Relaxed point defects in InAlN2 (Pmc21)

Each is one defect in a periodic cell, named by the atoms that it adds and removes. Nearby atoms may have rearranged, and its site needn't be the most stable one. Unless it was free, the lattice is the bulk crystal's, which may come from another functional.

Ni in place of one In atom (Al16In15N32Ni, charge +3), loosely relaxed in HSE06:
64
Lattice="-6.5874 5.7712 5.372 -6.5874 5.7712 -5.372 -6.5874 -5.7712 5.372" pbc="T T T"
In -9.841 4.838 -2.714
In -6.586 4.816 -2.622
N -9.853 6.889 -2.207
N -8.229 3.684 -1.934
N -4.944 3.684 -1.933
In -9.889 6.765 -0.051
Al -11.387 9.511 -0.06
In -9.94 1.035 -0.017
In -6.586 1.026 -0.015
In -3.232 1.035 -0.016
Al -8.262 3.808 -0.04
Al -4.91 3.808 -0.039
Al -11.542 3.852 -0.043
Ni -13.174 1.462 0.155
N -13.174 10.407 0.392
N -13.173 4.723 0.455
N -9.889 4.685 0.472
N -6.586 4.703 0.509
N -11.588 2.148 0.785
N -8.257 2.111 0.755
N -4.916 2.111 0.756
N -11.516 7.875 0.778
In -6.585 -1.005 2.638
Al -8.264 1.929 2.628
Al -4.909 1.928 2.628
In -6.586 4.454 2.618
In -13.173 4.775 2.645
In -9.911 4.761 2.638
In -9.92 -0.934 2.658
Al -14.795 1.988 2.677
Al -11.553 1.989 2.677
Al -14.752 7.735 2.661
Al -11.596 7.736 2.661
N -6.587 1.108 3.143
N -13.174 1.109 3.224
N -9.907 1.118 3.166
N -16.395 6.856 3.185
N -13.174 6.86 3.182
N -9.952 6.857 3.185
N -8.247 -2.075 3.444
N -4.925 -2.076 3.445
N -8.291 3.638 3.453
N -4.882 3.638 3.453
N -14.809 3.686 3.455
N -11.538 3.686 3.456
N -6.587 5.699 5.001
Al -8.217 -1.919 5.329
In -9.872 0.993 5.322
In -6.586 1.041 5.319
Al -8.373 3.74 5.312
Al -14.797 3.856 5.322
Al -11.55 3.856 5.323
In -13.174 1.038 5.394
N -9.869 -1.086 5.843
N -16.454 4.702 5.86
N -13.174 4.697 5.857
N -9.893 4.702 5.86
N -14.836 2.123 6.146
N -11.512 2.122 6.147
N -8.172 -3.623 6.157
N -8.244 2.103 6.15
Al -15.258 2.195 7.906
Al -11.089 2.194 7.906
In -9.85 -1.011 8.01

Ni in place of one In atom (Al16In15N32Ni, charge +2, atomic moments summing to 1 μB), loosely relaxed in HSE06:
64
Lattice="-6.5874 5.7712 5.372 -6.5874 5.7712 -5.372 -6.5874 -5.7712 5.372" pbc="T T T"
In -6.576 4.801 -2.688
N -9.847 6.873 -2.207
N -8.214 3.694 -1.915
N -4.939 3.694 -1.914
Al -11.465 9.618 -0.057
Ni -13.163 1.018 -0.002
In -9.898 0.987 -0.022
In -6.576 1.022 -0.012
In -3.254 0.988 -0.022
Al -11.572 3.839 -0.039
Al -8.239 3.825 -0.024
Al -4.914 3.824 -0.023
In -9.877 6.798 -0.002
N -13.162 10.669 0.383
N -13.163 4.717 0.513
N -9.912 4.665 0.494
N -6.576 4.672 0.523
N -11.728 2.009 0.723
N -8.267 2.108 0.769
N -4.885 2.107 0.769
N -11.535 7.932 0.777
In -9.862 -1.008 2.683
In -6.578 -1.001 2.655
In -3.29 -1.007 2.682
Al -11.561 1.949 2.701
Al -14.766 1.951 2.702
Al -8.238 1.966 2.664
Al -4.915 1.967 2.665
In -6.576 4.731 2.697
In -16.434 4.756 2.671
In -13.164 4.779 2.7
In -9.892 4.755 2.669
Al -14.795 7.754 2.669
Al -11.533 7.756 2.669
N -13.164 1.089 3.234
N -9.894 1.101 3.165
N -6.576 1.106 3.158
N -16.435 6.861 3.191
N -13.163 6.878 3.185
N -9.894 6.861 3.192
N -8.213 -2.094 3.474
N -4.941 -2.094 3.471
N -14.8 3.655 3.47
N -11.526 3.655 3.469
N -8.239 3.675 3.455
N -4.913 3.676 3.456
Al -8.168 -1.931 5.335
In -6.577 1.045 5.344
Al -8.274 3.845 5.314
In -13.165 0.999 5.396
In -9.859 1.026 5.371
Al -14.794 3.801 5.366
Al -11.532 3.799 5.365
N -9.829 -1.107 5.867
N -16.439 4.687 5.874
N -13.162 4.689 5.859
N -9.887 4.686 5.872
N -8.011 -3.761 6.094
N -8.205 2.16 6.149
N -14.802 2.088 6.213
N -11.526 2.086 6.211
Al -14.859 1.971 8.101
Al -11.471 1.97 8.1
N -13.166 1.054 8.807

Ni in place of one In atom (Al16In15N32Ni, charge +1, atomic moments summing to 1.8 μB), loosely relaxed in HSE06:
64
Lattice="-6.5874 5.7712 5.372 -6.5874 5.7712 -5.372 -6.5874 -5.7712 5.372" pbc="T T T"
In -6.583 4.775 -2.72
N -9.854 6.867 -2.207
N -8.22 3.682 -1.902
N -4.947 3.683 -1.902
In -9.924 0.985 -0.024
In -6.583 1.018 -0.009
In -3.243 0.985 -0.023
Al -11.574 3.82 -0.037
Al -8.24 3.818 -0.016
Al -4.927 3.819 -0.015
In -9.883 6.792 -0.001
Al -11.508 9.614 -0.031
N -13.171 10.604 0.447
N -13.17 4.708 0.507
N -9.912 4.657 0.498
N -6.584 4.666 0.542
N -11.724 2.021 0.731
N -8.277 2.096 0.772
N -4.889 2.097 0.773
N -11.533 7.91 0.782
In -9.878 -1.016 2.682
In -6.583 -1.008 2.658
In -3.289 -1.016 2.681
Al -14.771 1.943 2.689
Al -11.571 1.943 2.689
Al -8.244 1.966 2.669
Al -4.923 1.965 2.67
In -16.454 4.753 2.678
In -13.171 4.772 2.692
In -9.887 4.754 2.678
In -6.583 4.775 2.736
Al -14.812 7.748 2.672
Al -11.53 7.748 2.672
N -13.171 1.074 3.229
N -9.901 1.097 3.164
N -6.584 1.1 3.162
N -16.459 6.863 3.186
N -13.171 6.872 3.188
N -9.883 6.864 3.187
N -8.225 -2.093 3.468
N -4.942 -2.093 3.468
N -14.809 3.653 3.462
N -11.532 3.653 3.462
N -8.239 3.668 3.469
N -4.928 3.668 3.469
Al -8.179 -1.951 5.335
Al -8.245 3.843 5.341
Ni -6.584 -4.77 5.351
In -13.171 0.992 5.391
In -9.871 1.021 5.37
In -6.583 1.04 5.351
Al -14.809 3.796 5.357
Al -11.532 3.796 5.357
N -9.842 -1.114 5.87
N -16.453 4.68 5.871
N -13.171 4.684 5.857
N -9.888 4.68 5.871
N -8.03 -3.75 6.104
N -14.811 2.089 6.189
N -11.531 2.089 6.189
N -8.221 2.138 6.153
Al -14.821 1.965 8.083
Al -11.521 1.965 8.083
N -13.171 1.099 8.731

Ni in place of one In atom (Al16In15N32Ni, charge -1, atomic moments summing to 1.9 μB), relaxed in HSE06:
64
Lattice="-6.5874 5.7712 5.372 -6.5874 5.7712 -5.372 -6.5874 -5.7712 5.372" pbc="T T T"
In -6.583 4.797 -2.765
In -9.875 4.75 -2.689
N -9.871 6.86 -2.19
N -8.213 3.68 -1.905
N -4.954 3.68 -1.905
In -9.952 1.024 0.008
In -6.584 1.017 -0.004
In -3.217 1.025 0.009
Al -11.549 3.779 -0.004
Al -8.226 3.809 -0.016
Al -4.941 3.809 -0.016
In -9.88 6.793 -0.005
Al -11.545 9.615 -0.014
N -13.17 10.534 0.444
N -13.171 4.703 0.498
N -9.886 4.675 0.496
N -6.583 4.666 0.526
N -11.614 2.077 0.784
N -8.249 2.095 0.774
N -4.919 2.095 0.774
N -11.526 7.893 0.789
In -9.878 -1.021 2.683
In -6.583 -1.022 2.682
Al -14.786 1.951 2.656
Al -11.556 1.951 2.653
Al -8.24 1.962 2.66
Al -4.927 1.962 2.661
In -13.171 4.755 2.679
In -9.88 4.753 2.68
In -6.583 4.772 2.729
Al -14.817 7.742 2.677
Al -11.524 7.742 2.677
N -13.171 1.088 3.239
N -9.884 1.089 3.18
N -6.583 1.091 3.174
N -16.462 6.861 3.187
N -13.171 6.861 3.185
N -9.879 6.861 3.188
N -8.23 -2.107 3.478
N -4.937 -2.107 3.477
N -14.815 3.662 3.475
N -11.527 3.661 3.473
N -8.238 3.657 3.473
N -4.928 3.657 3.473
Ni -6.588 -4.712 5.308
Al -8.206 -1.991 5.369
In -13.17 1.002 5.398
In -9.874 1.023 5.366
In -6.583 1.033 5.363
Al -14.821 3.81 5.36
Al -11.519 3.81 5.359
Al -8.208 3.843 5.358
N -9.869 -1.095 5.868
N -16.463 4.684 5.871
N -13.17 4.68 5.872
N -9.877 4.684 5.871
N -8.144 -3.691 6.16
N -14.821 2.108 6.171
N -11.519 2.108 6.17
N -8.228 2.121 6.161
In -9.873 -1.018 8.052
Al -14.798 1.945 8.065
Al -11.542 1.945 8.064
N -13.169 1.079 8.571

Ni in place of one In atom (Al16In15N32Ni, charge -3, atomic moments summing to 1.6 μB), loosely relaxed in HSE06:
64
Lattice="-6.5874 5.7712 5.372 -6.5874 5.7712 -5.372 -6.5874 -5.7712 5.372" pbc="T T T"
In -6.576 4.798 -2.777
In -9.871 4.758 -2.683
N -9.861 6.868 -2.176
N -8.206 3.672 -1.907
N -4.949 3.671 -1.906
In -10 1.03 0.013
In -6.565 1.017 -0.002
In -3.124 1.005 -0.014
Al -11.549 3.771 -0.009
Al -8.221 3.802 -0.019
Al -4.927 3.799 -0.017
In -9.866 6.786 0.007
Al -11.534 9.606 -0.02
N -6.576 4.642 0.528
N -13.163 4.726 0.488
N -9.871 4.678 0.486
N -13.158 10.424 0.456
N -11.565 2.134 0.811
N -8.243 2.087 0.761
N -4.883 2.079 0.758
N -11.51 7.891 0.785
Al -11.554 1.961 2.638
Al -8.238 1.96 2.642
Al -4.909 1.96 2.641
In -9.876 -1.013 2.685
In -6.579 -1.012 2.696
Al -14.784 1.971 2.671
In -9.886 4.749 2.668
In -13.166 4.757 2.668
Al -14.819 7.737 2.671
Al -11.52 7.737 2.668
In -6.58 4.793 2.756
N -9.88 1.097 3.186
N -6.575 1.111 3.166
N -16.458 6.867 3.192
N -13.169 6.871 3.184
N -9.888 6.863 3.167
N -13.169 1.093 3.252
N -8.23 -2.111 3.474
N -4.931 -2.109 3.471
N -8.242 3.646 3.464
N -4.917 3.649 3.464
N -14.808 3.675 3.497
N -11.531 3.662 3.49
Ni -6.885 -4.847 5.275
Al -8.2 -1.967 5.364
In -13.167 0.986 5.421
In -9.884 1.03 5.367
In -6.58 1.052 5.356
Al -14.818 3.822 5.37
Al -11.523 3.814 5.369
Al -8.209 3.847 5.351
N -9.872 -1.079 5.859
N -16.461 4.68 5.874
N -13.169 4.68 5.884
N -9.885 4.665 5.882
N -8.195 -3.582 6.221
N -14.816 2.122 6.173
N -11.524 2.119 6.179
N -8.238 2.121 6.159
In -9.866 -1.011 8.043
Al -14.787 1.93 8.073
Al -11.55 1.935 8.078
N -13.166 1.087 8.534

Ni in place of one In atom (Al16In15N32Ni, charge -2, atomic moments summing to 1 μB), relaxed in HSE06:
64
Lattice="-6.5874 5.7712 5.372 -6.5874 5.7712 -5.372 -6.5874 -5.7712 5.372" pbc="T T T"
In -6.582 4.833 -2.74
N -9.875 6.859 -2.211
N -8.217 3.677 -1.927
N -4.951 3.676 -1.925
In -10.006 1.038 -0.01
In -6.583 1.021 -0.024
In -3.16 1.04 -0.011
Al -11.56 3.774 -0.021
Al -8.219 3.806 -0.034
Al -4.946 3.806 -0.032
In -9.872 6.784 -0.038
Al -11.533 9.586 -0.029
Ni -13.174 0.812 0.403
N -6.583 4.637 0.52
N -13.171 4.721 0.471
N -9.878 4.677 0.471
N -13.171 10.376 0.459
N -8.259 2.085 0.743
N -4.908 2.085 0.745
N -11.591 2.134 0.816
N -11.513 7.867 0.771
Al -8.243 1.962 2.627
Al -4.925 1.959 2.628
In -13.17 4.764 2.649
In -9.881 -1.019 2.662
In -6.582 -1.023 2.665
In -3.288 -1.018 2.661
Al -14.778 1.964 2.664
Al -11.562 1.963 2.664
In -9.875 4.761 2.652
Al -14.823 7.738 2.657
Al -11.518 7.738 2.658
In -6.583 4.796 2.769
N -6.585 1.095 3.149
N -9.879 1.088 3.161
N -16.47 6.868 3.171
N -13.171 6.87 3.165
N -9.871 6.866 3.171
N -13.17 1.118 3.325
N -8.232 -2.099 3.457
N -4.934 -2.101 3.458
N -8.245 3.648 3.453
N -4.922 3.646 3.454
N -14.817 3.693 3.456
N -11.525 3.692 3.456
Al -8.195 -1.997 5.35
In -9.882 1.014 5.335
In -6.583 1.044 5.337
Al -14.831 3.836 5.332
Al -11.51 3.836 5.332
Al -8.221 3.816 5.343
In -13.171 1.012 5.526
N -9.876 -1.093 5.845
N -16.475 4.697 5.853
N -13.171 4.689 5.856
N -9.867 4.699 5.852
N -8.241 2.098 6.142
N -14.871 2.154 6.128
N -11.47 2.154 6.128
N -8.163 -3.636 6.188
In -9.881 -1.009 8.026
Al -14.797 1.957 8.019
Al -11.546 1.956 8.019
N -13.171 1.099 8.264
